Relaxed structures: Fm-3m YN(100) on I-42d SiO2(100)

6 cells of YN(100) on 2 of SiO2(100), with [001] along [010]; the film is strained by +0.0% and −0.4% in the plane and +0.3% along its normal. The learned potential PET-MAD placed the film on the substrate, for up to three pairs of terminations. DFT then relaxed up to 6 Å on each side of the interface, with the rest of the substrate held and the rest of the film rigid, and the same atoms of each slab alone.

The interface (60 N, 64 O, 32 Si and 60 Y atoms), relaxed in r2SCAN+rVV10:
216
Lattice="4.8856 0 0 0 14.5961 0 0 0 57.6" pbc="T T F"
O 4.088 0.757 7.241
O 4.088 8.055 7.241
O 1.067 2.741 7.916
O 1.067 10.04 7.916
Si 4.718 1.635 8.3
Si 4.718 8.933 8.3
Si 2.17 3.279 8.879
Si 2.17 10.577 8.879
O 3.626 2.753 9.029
O 3.626 10.051 9.029
O 0.542 1.015 9.677
O 1.863 4.591 9.699
O 0.542 8.313 9.677
O 1.863 11.889 9.699
O 3.744 6.358 10.356
O 3.744 13.656 10.356
Si 0.041 0.046 10.864
Si 2.49 5.525 10.909
Si 0.041 7.345 10.864
Si 2.49 12.823 10.909
O 1.292 6.47 11.399
O 1.292 13.768 11.399
O 4.358 0.913 12.104
O 2.968 4.554 12.097
O 4.358 8.211 12.104
O 2.968 11.852 12.097
O 1.221 2.737 12.803
O 1.221 10.035 12.803
Si 0 1.824 13.33
Si 2.443 3.649 13.33
Si 0 9.123 13.33
Si 2.443 10.947 13.33
O 3.664 2.737 13.857
O 3.664 10.035 13.857
O 0.527 0.912 14.551
O 1.916 4.561 14.551
O 0.527 8.21 14.551
O 1.916 11.859 14.551
O 3.664 6.386 15.246
O 3.664 13.684 15.246
Si 0 0 15.773
Si 2.443 5.474 15.773
Si 0 7.298 15.773
Si 2.443 12.772 15.773
O 1.221 6.386 16.3
O 1.221 13.684 16.3
O 4.359 0.912 16.994
O 2.97 4.561 16.994
O 4.359 8.21 16.994
O 2.97 11.859 16.994
O 1.221 2.737 17.688
O 1.221 10.035 17.688
Si 0 1.824 18.216
Si 2.443 3.649 18.216
Si 0 9.123 18.216
Si 2.443 10.947 18.216
O 3.664 2.737 18.743
O 3.664 10.035 18.743
O 0.527 0.912 19.437
O 1.916 4.561 19.437
O 0.527 8.21 19.437
O 1.916 11.859 19.437
O 3.664 6.386 20.131
O 3.664 13.684 20.131
Si 0 0 20.658
Si 2.443 5.474 20.658
Si 0 7.298 20.658
Si 2.443 12.772 20.658
O 1.226 6.383 21.177
O 1.226 13.68 21.191
O 2.933 11.694 21.744
O 3.016 4.509 21.808
O 4.4 0.925 21.9
O 4.403 8.132 21.969
O 1.132 2.871 22.635
O 1.497 9.593 22.787
Si 2.556 10.792 23.021
Si 4.845 1.881 23.138
Si 2.416 3.74 23.095
Si 0.069 8.974 23.241
O 3.569 2.743 23.648
O 3.934 10.174 23.565
O 1.95 4.904 24.109
O 1.96 11.801 24.115
O 0.562 1.015 24.375
O 0.153 8.131 24.628
O 3.955 13.529 24.673
Si 2.735 12.624 25.263
Si 0.171 14.46 25.473
Si 2.024 5.46 25.63
O 2.896 6.875 25.703
O 1.544 13.611 25.851
O 0.474 5.962 26.018
Si 4.455 7.386 25.961
O 2.68 4.315 26.514
O 3.209 11.741 26.485
N 4.485 8.098 27.514
Y 4.359 10.601 28.083
Y 4.362 5.359 28.209
Y 1.968 8.035 28.163
Y 2.001 12.948 28.235
Y 1.995 3.103 28.288
Y 4.446 0.756 28.406
N 1.877 10.343 28.442
N 2.04 0.759 28.481
N 4.538 3.139 28.516
N 4.538 12.983 28.516
N 1.951 5.755 28.554
Y 1.971 5.602 30.749
N 1.98 8.036 30.728
Y 1.969 10.446 30.689
N 4.394 10.406 30.726
Y 1.996 0.716 30.791
N 4.437 0.72 30.803
N 2.007 3.16 30.812
Y 4.434 3.167 30.797
N 4.409 5.634 30.76
Y 4.418 8.025 30.834
N 2.003 12.884 30.789
Y 4.435 12.861 30.769
N 1.983 0.725 33.212
Y 4.426 0.725 33.212
Y 1.983 3.158 33.212
N 4.426 3.158 33.212
N 1.983 5.59 33.212
Y 4.426 5.59 33.212
Y 1.983 8.023 33.212
N 4.426 8.023 33.212
N 1.983 10.456 33.212
Y 4.426 10.456 33.212
Y 1.983 12.888 33.212
N 4.426 12.888 33.212
Y 1.983 0.725 35.663
N 4.426 0.725 35.663
N 1.983 3.158 35.663
Y 4.426 3.158 35.663
Y 1.983 5.59 35.663
N 4.426 5.59 35.663
N 1.983 8.023 35.663
Y 4.426 8.023 35.663
Y 1.983 10.456 35.663
N 4.426 10.456 35.663
N 1.983 12.888 35.663
Y 4.426 12.888 35.663
N 1.983 0.725 38.115
Y 4.426 0.725 38.115
Y 1.983 3.158 38.115
N 4.426 3.158 38.115
N 1.983 5.59 38.115
Y 4.426 5.59 38.115
Y 1.983 8.023 38.115
N 4.426 8.023 38.115
N 1.983 10.456 38.115
Y 4.426 10.456 38.115
Y 1.983 12.888 38.115
N 4.426 12.888 38.115
Y 1.983 0.725 40.566
N 4.426 0.725 40.566
N 1.983 3.158 40.566
Y 4.426 3.158 40.566
Y 1.983 5.59 40.566
N 4.426 5.59 40.566
N 1.983 8.023 40.566
Y 4.426 8.023 40.566
Y 1.983 10.456 40.566
N 4.426 10.456 40.566
N 1.983 12.888 40.566
Y 4.426 12.888 40.566
N 1.983 0.725 43.017
Y 4.426 0.725 43.017
Y 1.983 3.158 43.017
N 4.426 3.158 43.017
N 1.983 5.59 43.017
Y 4.426 5.59 43.017
Y 1.983 8.023 43.017
N 4.426 8.023 43.017
N 1.983 10.456 43.017
Y 4.426 10.456 43.017
Y 1.983 12.888 43.017
N 4.426 12.888 43.017
Y 1.983 0.725 45.468
N 4.426 0.725 45.468
N 1.983 3.158 45.468
Y 4.426 3.158 45.468
Y 1.983 5.59 45.468
N 4.426 5.59 45.468
N 1.983 8.023 45.468
Y 4.426 8.023 45.468
Y 1.983 10.456 45.468
N 4.426 10.456 45.468
N 1.983 12.888 45.468
Y 4.426 12.888 45.468
N 1.98 0.725 47.94
Y 4.429 0.724 47.923
Y 1.986 3.156 47.923
N 4.423 3.157 47.94
N 1.98 5.59 47.94
Y 4.429 5.589 47.923
Y 1.986 8.022 47.923
N 4.423 8.023 47.94
N 1.98 10.456 47.94
Y 4.429 10.455 47.923
Y 1.986 12.887 47.923
N 4.423 12.888 47.94
Y 1.983 0.721 50.307
N 4.424 0.722 50.269
N 1.981 3.155 50.269
Y 4.426 3.154 50.307
Y 1.983 5.587 50.307
N 4.424 5.588 50.269
N 1.981 8.02 50.269
Y 4.426 8.019 50.307
Y 1.983 10.452 50.307
N 4.424 10.453 50.269
N 1.981 12.886 50.269
Y 4.426 12.884 50.307

The strained slab of Fm-3m YN(100) alone (60 N and 60 Y atoms), relaxed in r2SCAN+rVV10:
120
Lattice="4.8856 0 0 0 14.5961 0 0 0 35.84" pbc="T T F"
N 1.98 0.708 7.005
Y 4.423 0.705 6.958
Y 1.981 3.138 6.958
N 4.422 3.14 7.005
N 1.979 5.573 7.005
Y 4.424 5.571 6.959
Y 1.981 8.003 6.959
N 4.422 8.006 7.006
N 1.979 10.439 7.005
Y 4.424 10.436 6.959
Y 1.98 12.869 6.958
N 4.423 12.871 7.005
Y 1.981 0.706 9.345
N 4.423 0.707 9.327
N 1.98 3.139 9.327
Y 4.424 3.138 9.345
Y 1.981 5.571 9.346
N 4.423 5.572 9.327
N 1.98 8.005 9.327
Y 4.424 8.004 9.345
Y 1.981 10.437 9.345
N 4.423 10.438 9.327
N 1.98 12.87 9.327
Y 4.423 12.869 9.346
N 1.981 0.707 11.794
Y 4.423 0.707 11.794
Y 1.981 3.14 11.794
N 4.423 3.14 11.794
N 1.981 5.572 11.794
Y 4.423 5.572 11.794
Y 1.981 8.005 11.794
N 4.423 8.005 11.794
N 1.981 10.438 11.794
Y 4.423 10.438 11.794
Y 1.981 12.87 11.794
N 4.423 12.87 11.794
Y 1.981 0.707 14.246
N 4.423 0.707 14.246
N 1.981 3.14 14.246
Y 4.423 3.14 14.246
Y 1.981 5.572 14.246
N 4.423 5.572 14.246
N 1.981 8.005 14.246
Y 4.423 8.005 14.246
Y 1.981 10.438 14.246
N 4.423 10.438 14.246
N 1.981 12.87 14.246
Y 4.423 12.87 14.246
N 1.981 0.707 16.697
Y 4.423 0.707 16.697
Y 1.981 3.14 16.697
N 4.423 3.14 16.697
N 1.981 5.572 16.697
Y 4.423 5.572 16.697
Y 1.981 8.005 16.697
N 4.423 8.005 16.697
N 1.981 10.438 16.697
Y 4.423 10.438 16.697
Y 1.981 12.87 16.697
N 4.423 12.87 16.697
Y 1.981 0.707 19.148
N 4.423 0.707 19.148
N 1.981 3.14 19.148
Y 4.423 3.14 19.148
Y 1.981 5.572 19.148
N 4.423 5.572 19.148
N 1.981 8.005 19.148
Y 4.423 8.005 19.148
Y 1.981 10.438 19.148
N 4.423 10.438 19.148
N 1.981 12.87 19.148
Y 4.423 12.87 19.148
N 1.981 0.707 21.599
Y 4.423 0.707 21.599
Y 1.981 3.14 21.599
N 4.423 3.14 21.599
N 1.981 5.572 21.599
Y 4.423 5.572 21.599
Y 1.981 8.005 21.599
N 4.423 8.005 21.599
N 1.981 10.438 21.599
Y 4.423 10.438 21.599
Y 1.981 12.87 21.599
N 4.423 12.87 21.599
Y 1.981 0.707 24.05
N 4.423 0.707 24.05
N 1.981 3.14 24.05
Y 4.423 3.14 24.05
Y 1.981 5.572 24.05
N 4.423 5.572 24.05
N 1.981 8.005 24.05
Y 4.423 8.005 24.05
Y 1.981 10.438 24.05
N 4.423 10.438 24.05
N 1.981 12.87 24.05
Y 4.423 12.87 24.05
N 1.978 0.707 26.522
Y 4.426 0.706 26.505
Y 1.983 3.138 26.505
N 4.42 3.139 26.522
N 1.978 5.572 26.522
Y 4.426 5.571 26.505
Y 1.983 8.004 26.505
N 4.42 8.005 26.522
N 1.978 10.437 26.522
Y 4.426 10.436 26.505
Y 1.983 12.869 26.505
N 4.42 12.87 26.522
Y 1.98 0.703 28.89
N 4.421 0.704 28.852
N 1.978 3.137 28.852
Y 4.423 3.136 28.89
Y 1.98 5.568 28.89
N 4.421 5.569 28.852
N 1.978 8.002 28.852
Y 4.423 8.001 28.89
Y 1.98 10.434 28.89
N 4.421 10.435 28.852
N 1.978 12.867 28.852
Y 4.423 12.866 28.89
